Relaxed structures from a DFT study of a neutral Ge atom on Si's site in Cl-covered Si(001)-2×1

They can include metastable forms and reference structures, such as a clean host or a free molecule. Learned potentials proposed many of the starting structures, and made any amorphous part.

A slab (Cl16GeH32Si223), relaxed in r2SCAN+rVV10 with the first 64 atoms held:
272
Lattice="15.3748 0 0 0 15.3748 0 0 0 32.5" pbc="T T F"
H 1.133 1.922 6
H 2.711 1.922 6
H 4.977 1.922 6
H 6.554 1.922 6
H 8.82 1.922 6
H 10.398 1.922 6
H 12.664 1.922 6
H 14.242 1.922 6
H 1.133 5.766 6
H 2.711 5.766 6
H 4.977 5.766 6
H 6.554 5.766 6
H 8.82 5.766 6
H 10.398 5.766 6
H 12.664 5.766 6
H 14.242 5.766 6
H 1.133 9.609 6
H 2.711 9.609 6
H 4.977 9.609 6
H 6.554 9.609 6
H 8.82 9.609 6
H 10.398 9.609 6
H 12.664 9.609 6
H 14.242 9.609 6
H 1.133 13.453 6
H 2.711 13.453 6
H 4.977 13.453 6
H 6.554 13.453 6
H 8.82 13.453 6
H 10.398 13.453 6
H 12.664 13.453 6
H 14.242 13.453 6
Si 0 1.922 6.968
Si 3.844 1.922 6.968
Si 7.687 1.922 6.968
Si 11.531 1.922 6.968
Si 0 5.766 6.968
Si 3.844 5.766 6.968
Si 7.687 5.766 6.968
Si 11.531 5.766 6.968
Si 0 9.609 6.968
Si 3.844 9.609 6.968
Si 7.687 9.609 6.968
Si 11.531 9.609 6.968
Si 0 13.453 6.968
Si 3.844 13.453 6.968
Si 7.687 13.453 6.968
Si 11.531 13.453 6.968
Si 0 0 8.327
Si 3.844 0 8.327
Si 7.687 0 8.327
Si 11.531 0 8.327
Si 0 3.844 8.327
Si 3.844 3.844 8.327
Si 7.687 3.844 8.327
Si 11.531 3.844 8.327
Si 0 7.687 8.327
Si 3.844 7.687 8.327
Si 7.687 7.687 8.327
Si 11.531 7.687 8.327
Si 0 11.531 8.327
Si 3.844 11.531 8.327
Si 7.687 11.531 8.327
Si 11.531 11.531 8.327
Si 1.922 0 9.682
Si 5.766 0 9.687
Si 9.609 0 9.681
Si 13.453 0 9.687
Si 1.922 3.844 9.681
Si 5.766 3.844 9.687
Si 9.609 3.844 9.681
Si 13.453 3.844 9.687
Si 1.922 7.687 9.681
Si 5.766 7.687 9.687
Si 9.609 7.687 9.681
Si 13.453 7.687 9.687
Si 1.922 11.531 9.681
Si 5.766 11.531 9.687
Si 9.609 11.531 9.681
Si 13.453 11.531 9.687
Si 1.922 1.922 11.037
Si 5.766 1.922 11.048
Si 9.609 1.922 11.037
Si 13.453 1.922 11.048
Si 1.922 5.766 11.037
Si 5.766 5.766 11.048
Si 9.609 5.766 11.037
Si 13.453 5.766 11.048
Si 1.922 9.609 11.037
Si 5.766 9.609 11.048
Si 9.609 9.609 11.037
Si 13.453 9.609 11.048
Si 1.922 13.453 11.037
Si 5.766 13.453 11.048
Si 9.609 13.453 11.037
Si 13.453 13.453 11.048
Si 0.006 1.922 12.401
Si 3.838 1.923 12.401
Si 7.694 1.922 12.401
Si 11.525 1.922 12.401
Si 0.006 5.765 12.401
Si 3.838 5.766 12.401
Si 7.694 5.765 12.401
Si 11.525 5.766 12.401
Si 0.006 9.609 12.401
Si 3.838 9.61 12.401
Si 7.694 9.609 12.401
Si 11.525 9.609 12.401
Si 0.006 13.452 12.401
Si 3.838 13.453 12.401
Si 7.694 13.452 12.401
Si 11.525 13.453 12.401
Si 0.01 0 13.759
Si 3.834 0.001 13.76
Si 7.697 0 13.76
Si 11.521 0 13.76
Si 0.01 3.844 13.761
Si 3.834 3.844 13.76
Si 7.697 3.844 13.76
Si 11.521 3.844 13.76
Si 0.01 7.687 13.76
Si 3.834 7.688 13.761
Si 7.697 7.687 13.761
Si 11.521 7.688 13.761
Si 0.01 11.53 13.761
Si 3.834 11.531 13.761
Si 7.697 11.53 13.761
Si 11.521 11.531 13.761
Si 1.922 0 15.138
Si 5.766 0 15.099
Si 9.609 0 15.139
Si 13.453 0 15.098
Si 1.922 3.844 15.14
Si 5.766 3.844 15.099
Si 9.609 3.844 15.14
Si 13.453 3.844 15.099
Si 1.922 7.687 15.14
Si 5.766 7.688 15.099
Si 9.609 7.687 15.14
Si 13.453 7.687 15.099
Si 1.922 11.531 15.14
Si 5.766 11.531 15.099
Si 9.609 11.531 15.14
Si 13.452 11.53 15.099
Si 5.766 1.922 16.449
Si 13.453 1.922 16.448
Si 5.766 13.453 16.449
Si 13.453 13.453 16.448
Si 1.922 1.921 16.506
Si 9.609 1.922 16.507
Si 1.922 5.766 16.508
Si 5.766 5.766 16.45
Si 9.609 5.766 16.509
Si 13.452 5.766 16.45
Si 1.922 9.609 16.508
Si 5.766 9.609 16.45
Si 9.609 9.609 16.509
Si 13.452 9.608 16.451
Si 1.922 13.454 16.506
Si 9.609 13.453 16.507
Si 3.874 1.921 17.836
Si 7.657 1.922 17.838
Si 11.562 1.921 17.836
Si 15.345 1.921 17.836
Si 3.875 5.766 17.838
Si 7.657 5.766 17.839
Si 11.561 5.766 17.839
Si 15.344 5.766 17.838
Si 3.875 9.609 17.838
Si 7.657 9.609 17.839
Si 11.561 9.608 17.839
Si 15.344 9.609 17.838
Si 3.874 13.454 17.836
Si 7.657 13.453 17.838
Si 11.562 13.453 17.836
Si 15.344 13.454 17.836
Si 3.888 0 19.196
Si 7.643 0 19.197
Si 11.577 0 19.196
Si 15.33 0 19.196
Si 3.887 3.842 19.195
Si 7.644 3.844 19.198
Si 11.577 3.843 19.196
Si 15.331 3.843 19.195
Si 3.889 7.687 19.199
Si 7.643 7.688 19.199
Si 11.573 7.687 19.202
Si 15.329 7.687 19.198
Si 3.887 11.533 19.195
Si 7.644 11.531 19.198
Si 11.577 11.532 19.195
Si 15.331 11.532 19.195
Si 1.922 0 20.462
Si 9.61 0 20.461
Si 1.922 3.843 20.462
Si 9.612 3.843 20.463
Si 1.921 7.687 20.463
Si 9.606 7.687 20.47
Si 1.922 11.532 20.462
Si 9.612 11.532 20.462
Si 5.765 0 20.645
Si 13.453 0 20.645
Si 5.764 3.841 20.643
Si 13.455 3.842 20.643
Si 5.767 7.687 20.648
Si 13.452 7.687 20.648
Si 5.764 11.534 20.643
Si 13.454 11.533 20.643
Si 1.922 1.922 21.789
Si 9.61 1.921 21.789
Si 1.921 5.765 21.79
Si 9.608 5.762 21.795
Si 1.921 9.61 21.789
Si 9.608 9.613 21.795
Si 1.922 13.453 21.789
Si 9.61 13.454 21.789
Si 5.765 1.921 22.038
Si 13.454 1.921 22.038
Si 5.76 5.761 22.036
Si 13.454 5.762 22.037
Si 5.76 9.614 22.036
Si 13.454 9.613 22.037
Si 5.765 13.454 22.038
Si 13.454 13.453 22.038
Si 0.097 1.922 23.279
Si 3.747 1.922 23.28
Si 7.784 1.915 23.277
Si 11.436 1.921 23.279
Si 7.775 5.729 23.274
Si 0.096 5.765 23.28
Si 3.745 5.765 23.28
Si 11.439 5.759 23.282
Si 0.096 9.61 23.28
Si 3.745 9.61 23.28
Si 7.775 9.646 23.274
Si 11.439 9.616 23.282
Si 0.097 13.453 23.279
Si 3.747 13.453 23.28
Si 7.784 13.459 23.277
Si 11.436 13.454 23.279
Si 0.714 0 24.493
Si 3.13 0 24.494
Si 8.403 0 24.493
Si 10.819 0 24.493
Si 0.714 3.843 24.494
Si 3.13 3.843 24.495
Si 8.4 3.826 24.501
Si 10.817 3.839 24.498
Si 0.715 7.687 24.492
Si 3.131 7.687 24.495
Ge 8.415 7.688 24.498
Si 10.872 7.688 24.505
Si 0.713 11.532 24.494
Si 3.13 11.532 24.495
Si 8.401 11.549 24.501
Si 10.818 11.536 24.498
Cl 0.007 0 26.427
Cl 3.837 0 26.427
Cl 7.694 0 26.425
Cl 11.526 0 26.426
Cl 0.006 3.843 26.427
Cl 3.837 3.843 26.428
Cl 7.692 3.831 26.431
Cl 11.525 3.839 26.43
Cl 0.015 7.687 26.428
Cl 3.835 7.688 26.427
Cl 11.585 7.687 26.43
Cl 0.005 11.532 26.427
Cl 3.836 11.532 26.428
Cl 7.693 11.544 26.431
Cl 11.526 11.535 26.43
Cl 7.676 7.687 26.532

A slab (Cl16GeH32Si223), relaxed in r2SCAN+rVV10 with the first 64 atoms held:
272
Lattice="15.3748 0 0 0 15.3748 0 0 0 32.5" pbc="T T F"
H 1.133 1.922 6
H 2.711 1.922 6
H 4.977 1.922 6
H 6.554 1.922 6
H 8.82 1.922 6
H 10.398 1.922 6
H 12.664 1.922 6
H 14.242 1.922 6
H 1.133 5.766 6
H 2.711 5.766 6
H 4.977 5.766 6
H 6.554 5.766 6
H 8.82 5.766 6
H 10.398 5.766 6
H 12.664 5.766 6
H 14.242 5.766 6
H 1.133 9.609 6
H 2.711 9.609 6
H 4.977 9.609 6
H 6.554 9.609 6
H 8.82 9.609 6
H 10.398 9.609 6
H 12.664 9.609 6
H 14.242 9.609 6
H 1.133 13.453 6
H 2.711 13.453 6
H 4.977 13.453 6
H 6.554 13.453 6
H 8.82 13.453 6
H 10.398 13.453 6
H 12.664 13.453 6
H 14.242 13.453 6
Si 0 1.922 6.968
Si 3.844 1.922 6.968
Si 7.687 1.922 6.968
Si 11.531 1.922 6.968
Si 0 5.766 6.968
Si 3.844 5.766 6.968
Si 7.687 5.766 6.968
Si 11.531 5.766 6.968
Si 0 9.609 6.968
Si 3.844 9.609 6.968
Si 7.687 9.609 6.968
Si 11.531 9.609 6.968
Si 0 13.453 6.968
Si 3.844 13.453 6.968
Si 7.687 13.453 6.968
Si 11.531 13.453 6.968
Si 0 0 8.327
Si 3.844 0 8.327
Si 7.687 0 8.327
Si 11.531 0 8.327
Si 0 3.844 8.327
Si 3.844 3.844 8.327
Si 7.687 3.844 8.327
Si 11.531 3.844 8.327
Si 0 7.687 8.327
Si 3.844 7.687 8.327
Si 7.687 7.687 8.327
Si 11.531 7.687 8.327
Si 0 11.531 8.327
Si 3.844 11.531 8.327
Si 7.687 11.531 8.327
Si 11.531 11.531 8.327
Si 1.922 0 9.681
Si 5.766 0 9.687
Si 9.609 0 9.681
Si 13.453 0 9.687
Si 1.922 3.844 9.681
Si 5.766 3.844 9.687
Si 9.609 3.844 9.681
Si 13.453 3.844 9.687
Si 1.922 7.688 9.681
Si 5.766 7.687 9.687
Si 9.609 7.687 9.681
Si 13.453 7.687 9.687
Si 1.922 11.531 9.681
Si 5.766 11.531 9.687
Si 9.609 11.531 9.681
Si 13.453 11.531 9.687
Si 1.922 1.922 11.037
Si 5.766 1.922 11.048
Si 9.609 1.922 11.037
Si 13.453 1.922 11.048
Si 1.922 5.766 11.037
Si 5.766 5.766 11.048
Si 9.609 5.766 11.037
Si 13.453 5.766 11.048
Si 1.922 9.609 11.037
Si 5.766 9.609 11.048
Si 9.609 9.609 11.037
Si 13.453 9.609 11.048
Si 1.922 13.453 11.037
Si 5.766 13.453 11.048
Si 9.609 13.453 11.037
Si 13.453 13.453 11.048
Si 0.006 1.921 12.401
Si 3.838 1.922 12.401
Si 7.694 1.922 12.402
Si 11.525 1.922 12.401
Si 0.006 5.765 12.401
Si 3.838 5.766 12.401
Si 7.694 5.765 12.401
Si 11.525 5.766 12.401
Si 0.006 9.609 12.401
Si 3.838 9.61 12.401
Si 7.694 9.609 12.402
Si 11.525 9.61 12.401
Si 0.006 13.453 12.4
Si 3.838 13.453 12.401
Si 7.694 13.453 12.401
Si 11.524 13.453 12.401
Si 0.01 -0.001 13.76
Si 3.834 0.001 13.761
Si 7.697 0 13.761
Si 11.521 0 13.76
Si 0.01 3.843 13.76
Si 3.834 3.844 13.76
Si 7.697 3.844 13.761
Si 11.521 3.844 13.76
Si 0.01 7.687 13.76
Si 3.834 7.688 13.76
Si 7.697 7.687 13.761
Si 11.521 7.688 13.761
Si 0.01 11.531 13.76
Si 3.834 11.532 13.761
Si 7.697 11.531 13.761
Si 11.521 11.532 13.76
Si 1.922 -0.001 15.139
Si 5.766 0 15.099
Si 9.609 0 15.141
Si 13.453 -0.001 15.098
Si 1.922 3.844 15.14
Si 5.766 3.844 15.099
Si 9.609 3.844 15.14
Si 13.453 3.844 15.099
Si 1.922 7.687 15.14
Si 5.766 7.687 15.099
Si 9.609 7.687 15.141
Si 13.453 7.687 15.099
Si 1.922 11.532 15.139
Si 5.766 11.531 15.099
Si 9.609 11.531 15.14
Si 13.453 11.532 15.098
Si 5.766 1.922 16.45
Si 13.453 1.921 16.448
Si 13.452 5.766 16.45
Si 5.766 9.609 16.45
Si 13.453 9.61 16.448
Si 13.453 13.453 16.449
Si 1.921 1.921 16.506
Si 9.609 1.922 16.508
Si 1.922 5.766 16.508
Si 5.766 5.766 16.45
Si 9.609 5.766 16.509
Si 1.921 9.61 16.506
Si 9.609 9.609 16.508
Si 1.923 13.453 16.508
Si 5.766 13.453 16.45
Si 9.609 13.453 16.508
Si 3.873 1.921 17.836
Si 7.657 1.923 17.839
Si 11.563 1.921 17.836
Si 15.344 1.922 17.837
Si 3.874 5.765 17.838
Si 7.657 5.766 17.839
Si 11.562 5.765 17.839
Si 15.344 5.766 17.837
Si 3.873 9.611 17.836
Si 7.657 9.609 17.839
Si 11.563 9.61 17.836
Si 15.343 9.61 17.837
Si 3.875 13.453 17.839
Si 7.657 13.453 17.839
Si 11.562 13.453 17.838
Si 15.345 13.453 17.836
Si 3.89 0.001 19.198
Si 7.643 0.001 19.198
Si 11.577 0 19.197
Si 15.331 0 19.196
Si 3.886 3.842 19.194
Si 7.643 3.845 19.199
Si 11.576 3.842 19.197
Si 15.328 3.843 19.196
Si 3.886 7.69 19.194
Si 7.643 7.687 19.199
Si 11.576 7.689 19.197
Si 15.328 7.688 19.196
Si 3.89 11.531 19.198
Si 7.644 11.531 19.198
Si 11.577 11.531 19.197
Si 15.331 11.532 19.196
Si 1.922 0 20.462
Si 9.611 0.002 20.464
Si 1.92 3.843 20.461
Si 9.611 3.843 20.464
Si 1.92 7.688 20.461
Si 9.611 7.688 20.464
Si 1.922 11.531 20.462
Si 9.61 11.529 20.464
Si 5.767 0.001 20.647
Si 13.455 -0.001 20.644
Si 5.762 3.841 20.643
Si 13.452 3.844 20.647
Si 5.762 7.69 20.643
Si 13.452 7.687 20.647
Si 5.767 11.53 20.647
Si 13.454 11.532 20.644
Si 1.922 1.922 21.789
Si 9.611 1.923 21.794
Si 1.913 5.766 21.787
Si 9.622 5.766 21.785
Si 1.922 9.609 21.789
Si 9.611 9.608 21.794
Si 1.923 13.453 21.79
Si 9.612 13.453 21.789
Si 5.767 1.923 22.042
Si 13.455 1.92 22.037
Si 5.739 5.766 22.024
Si 13.452 5.766 22.041
Si 5.767 9.608 22.042
Si 13.455 9.611 22.037
Si 5.766 13.453 22.038
Si 13.455 13.453 22.037
Si 0.097 1.921 23.28
Si 3.747 1.922 23.279
Si 7.786 1.914 23.285
Si 11.44 1.919 23.28
Si 0.094 5.765 23.282
Si 3.735 5.766 23.275
Ge 7.767 5.766 23.309
Si 11.435 5.766 23.282
Si 0.097 9.61 23.28
Si 3.747 9.61 23.279
Si 7.786 9.617 23.285
Si 11.44 9.612 23.28
Si 0.098 13.453 23.279
Si 3.748 13.453 23.28
Si 7.786 13.453 23.277
Si 11.437 13.453 23.278
Si 0.714 0 24.494
Si 3.131 0 24.494
Si 0.713 3.843 24.495
Si 3.129 3.843 24.492
Si 8.417 3.812 24.523
Si 10.83 3.839 24.499
Si 0.713 7.688 24.495
Si 3.129 7.688 24.492
Si 8.417 7.719 24.523
Si 10.83 7.692 24.5
Si 0.714 11.531 24.494
Si 3.131 11.531 24.494
Si 8.404 11.538 24.494
Si 10.821 11.533 24.494
Si 8.404 15.368 24.494
Si 10.821 15.373 24.494
Cl 0.008 -0.001 26.427
Cl 3.838 0.001 26.427
Cl 11.527 -0.001 26.428
Cl 0.012 3.842 26.43
Cl 3.845 3.847 26.423
Cl 11.555 3.843 26.426
Cl 0.011 7.689 26.43
Cl 3.845 7.684 26.422
Cl 11.556 7.688 26.426
Cl 0.008 11.532 26.427
Cl 3.838 11.53 26.427
Cl 7.696 11.54 26.427
Cl 11.528 11.532 26.428
Cl 7.696 15.365 26.427
Cl 7.726 3.808 26.461
Cl 7.728 7.723 26.462

A slab (Cl16GeH32Si223), relaxed in r2SCAN+rVV10 with the first 64 atoms held:
272
Lattice="15.3748 0 0 0 15.3748 0 0 0 32.5" pbc="T T F"
H 1.133 1.922 6
H 2.711 1.922 6
H 4.977 1.922 6
H 6.554 1.922 6
H 8.82 1.922 6
H 10.398 1.922 6
H 12.664 1.922 6
H 14.242 1.922 6
H 1.133 5.766 6
H 2.711 5.766 6
H 4.977 5.766 6
H 6.554 5.766 6
H 8.82 5.766 6
H 10.398 5.766 6
H 12.664 5.766 6
H 14.242 5.766 6
H 1.133 9.609 6
H 2.711 9.609 6
H 4.977 9.609 6
H 6.554 9.609 6
H 8.82 9.609 6
H 10.398 9.609 6
H 12.664 9.609 6
H 14.242 9.609 6
H 1.133 13.453 6
H 2.711 13.453 6
H 4.977 13.453 6
H 6.554 13.453 6
H 8.82 13.453 6
H 10.398 13.453 6
H 12.664 13.453 6
H 14.242 13.453 6
Si 0 1.922 6.968
Si 3.844 1.922 6.968
Si 7.687 1.922 6.968
Si 11.531 1.922 6.968
Si 0 5.766 6.968
Si 3.844 5.766 6.968
Si 7.687 5.766 6.968
Si 11.531 5.766 6.968
Si 0 9.609 6.968
Si 3.844 9.609 6.968
Si 7.687 9.609 6.968
Si 11.531 9.609 6.968
Si 0 13.453 6.968
Si 3.844 13.453 6.968
Si 7.687 13.453 6.968
Si 11.531 13.453 6.968
Si 0 0 8.327
Si 3.844 0 8.327
Si 7.687 0 8.327
Si 11.531 0 8.327
Si 0 3.844 8.327
Si 3.844 3.844 8.327
Si 7.687 3.844 8.327
Si 11.531 3.844 8.327
Si 0 7.687 8.327
Si 3.844 7.687 8.327
Si 7.687 7.687 8.327
Si 11.531 7.687 8.327
Si 0 11.531 8.327
Si 3.844 11.531 8.327
Si 7.687 11.531 8.327
Si 11.531 11.531 8.327
Si 1.922 0 9.681
Si 5.766 0 9.687
Si 9.609 0 9.681
Si 13.453 0 9.687
Si 1.922 3.844 9.681
Si 5.766 3.844 9.687
Si 9.609 3.844 9.681
Si 13.453 3.844 9.687
Si 1.922 7.687 9.681
Si 5.766 7.687 9.687
Si 9.609 7.687 9.681
Si 13.453 7.687 9.687
Si 1.922 11.531 9.681
Si 5.766 11.531 9.687
Si 9.609 11.531 9.681
Si 13.453 11.531 9.687
Si 1.922 1.922 11.037
Si 5.766 1.922 11.048
Si 9.609 1.922 11.037
Si 13.453 1.922 11.048
Si 1.922 5.766 11.037
Si 5.766 5.766 11.048
Si 9.609 5.766 11.037
Si 13.453 5.766 11.048
Si 1.922 9.609 11.037
Si 5.766 9.609 11.048
Si 9.609 9.609 11.037
Si 13.453 9.609 11.048
Si 1.922 13.453 11.037
Si 5.766 13.453 11.048
Si 9.609 13.453 11.037
Si 13.453 13.453 11.047
Si 0.006 1.922 12.402
Si 3.837 1.922 12.401
Si 7.694 1.922 12.402
Si 11.525 1.922 12.401
Si 0.006 5.765 12.401
Si 3.838 5.766 12.401
Si 7.694 5.765 12.401
Si 11.525 5.766 12.401
Si 0.006 9.609 12.402
Si 3.837 9.61 12.401
Si 7.694 9.609 12.402
Si 11.525 9.609 12.402
Si 0.006 13.453 12.4
Si 3.837 13.453 12.401
Si 7.694 13.453 12.401
Si 11.525 13.453 12.4
Si 0.009 -0.001 13.76
Si 3.834 0 13.76
Si 7.697 0 13.76
Si 11.522 0 13.76
Si 0.01 3.844 13.761
Si 3.834 3.844 13.761
Si 7.697 3.844 13.761
Si 11.521 3.844 13.761
Si 0.01 7.687 13.761
Si 3.834 7.688 13.761
Si 7.697 7.687 13.761
Si 11.521 7.688 13.761
Si 0.009 11.531 13.76
Si 3.834 11.532 13.76
Si 7.697 11.531 13.76
Si 11.522 11.532 13.76
Si 1.921 -0.001 15.139
Si 5.765 0 15.099
Si 9.61 -0.001 15.139
Si 13.453 0 15.099
Si 1.922 3.844 15.14
Si 5.766 3.844 15.099
Si 9.609 3.844 15.14
Si 13.453 3.844 15.099
Si 1.922 7.687 15.14
Si 5.766 7.688 15.099
Si 9.609 7.687 15.14
Si 13.453 7.687 15.099
Si 1.921 11.532 15.139
Si 5.766 11.531 15.099
Si 9.61 11.532 15.139
Si 13.453 11.531 15.099
Si 5.766 1.922 16.45
Si 5.766 9.61 16.45
Si 13.453 13.453 16.45
Si 1.92 1.92 16.506
Si 9.611 1.92 16.506
Si 13.453 1.922 16.45
Si 1.922 5.766 16.509
Si 5.766 5.766 16.45
Si 9.609 5.766 16.509
Si 13.453 5.766 16.451
Si 1.92 9.611 16.506
Si 9.611 9.611 16.506
Si 13.453 9.609 16.45
Si 1.922 13.453 16.508
Si 5.765 13.453 16.451
Si 9.609 13.453 16.508
Si 3.872 1.919 17.835
Si 7.659 1.92 17.835
Si 11.562 1.922 17.838
Si 15.344 1.922 17.838
Si 3.875 5.765 17.839
Si 7.656 5.766 17.839
Si 11.562 5.765 17.839
Si 15.344 5.766 17.839
Si 3.872 9.612 17.835
Si 7.659 9.612 17.835
Si 11.562 9.609 17.838
Si 15.344 9.609 17.838
Si 3.874 13.453 17.839
Si 7.657 13.453 17.839
Si 11.561 13.453 17.837
Si 15.345 13.453 17.837
Si 3.888 0 19.198
Si 7.643 0.001 19.198
Si 11.576 0 19.197
Si 15.33 0 19.196
Si 3.885 3.84 19.194
Si 7.646 3.84 19.194
Si 11.576 3.844 19.198
Si 15.33 3.844 19.198
Si 3.885 7.691 19.194
Si 7.646 7.691 19.194
Si 11.576 7.687 19.198
Si 15.33 7.687 19.198
Si 3.889 11.531 19.198
Si 7.643 11.531 19.198
Si 11.575 11.531 19.197
Si 15.33 11.531 19.197
Si 1.922 0.001 20.464
Si 9.609 0 20.464
Si 1.922 3.844 20.466
Si 9.61 3.844 20.466
Si 1.921 7.687 20.466
Si 9.61 7.687 20.466
Si 1.922 11.531 20.464
Si 9.609 11.531 20.464
Si 13.453 -0.001 20.644
Si 5.766 3.818 20.631
Si 13.453 3.844 20.647
Si 5.766 7.713 20.631
Si 13.453 7.687 20.647
Si 5.766 11.534 20.648
Si 13.453 11.532 20.644
Si 5.766 15.373 20.648
Si 1.921 1.922 21.792
Si 9.611 1.922 21.792
Si 1.915 5.766 21.795
Si 9.617 5.766 21.796
Si 1.921 9.609 21.792
Si 9.611 9.609 21.792
Si 1.922 13.453 21.79
Si 9.61 13.453 21.79
Si 5.766 1.917 22.043
Si 13.453 1.92 22.036
Si 13.453 5.766 22.041
Si 5.766 9.615 22.043
Si 13.453 9.611 22.036
Si 5.766 13.453 22.04
Si 13.453 13.453 22.038
Ge 5.766 5.766 22.051
Si 0.094 1.92 23.28
Si 3.745 1.924 23.283
Si 7.786 1.924 23.283
Si 11.438 1.92 23.28
Si 0.091 5.765 23.285
Si 3.716 5.766 23.306
Si 7.815 5.766 23.306
Si 11.44 5.766 23.284
Si 0.093 9.611 23.28
Si 3.745 9.608 23.283
Si 7.786 9.608 23.283
Si 11.438 9.611 23.28
Si 0.096 13.453 23.279
Si 3.747 13.453 23.28
Si 7.784 13.453 23.28
Si 11.435 13.453 23.279
Si 0.713 -0.001 24.494
Si 3.13 -0.001 24.494
Si 8.402 -0.001 24.494
Si 10.819 -0.001 24.494
Si 0.703 3.84 24.499
Si 3.117 3.837 24.509
Si 8.415 3.837 24.509
Si 10.829 3.84 24.499
Si 0.702 7.691 24.499
Si 3.117 7.694 24.509
Si 8.415 7.695 24.509
Si 10.83 7.691 24.499
Si 0.713 11.532 24.494
Si 3.129 11.532 24.494
Si 8.402 11.532 24.495
Si 10.819 11.532 24.494
Cl 0.007 -0.001 26.428
Cl 11.526 -0.001 26.428
Cl 3.825 3.832 26.442
Cl 7.707 3.832 26.442
Cl 11.544 3.84 26.429
Cl 15.364 3.84 26.43
Cl 3.825 7.7 26.442
Cl 7.709 7.699 26.442
Cl 11.544 7.691 26.43
Cl 15.363 7.691 26.43
Cl 0.007 11.532 26.428
Cl 3.836 11.534 26.428
Cl 7.696 11.534 26.428
Cl 11.527 11.532 26.428
Cl 3.837 15.372 26.428
Cl 7.696 15.372 26.428
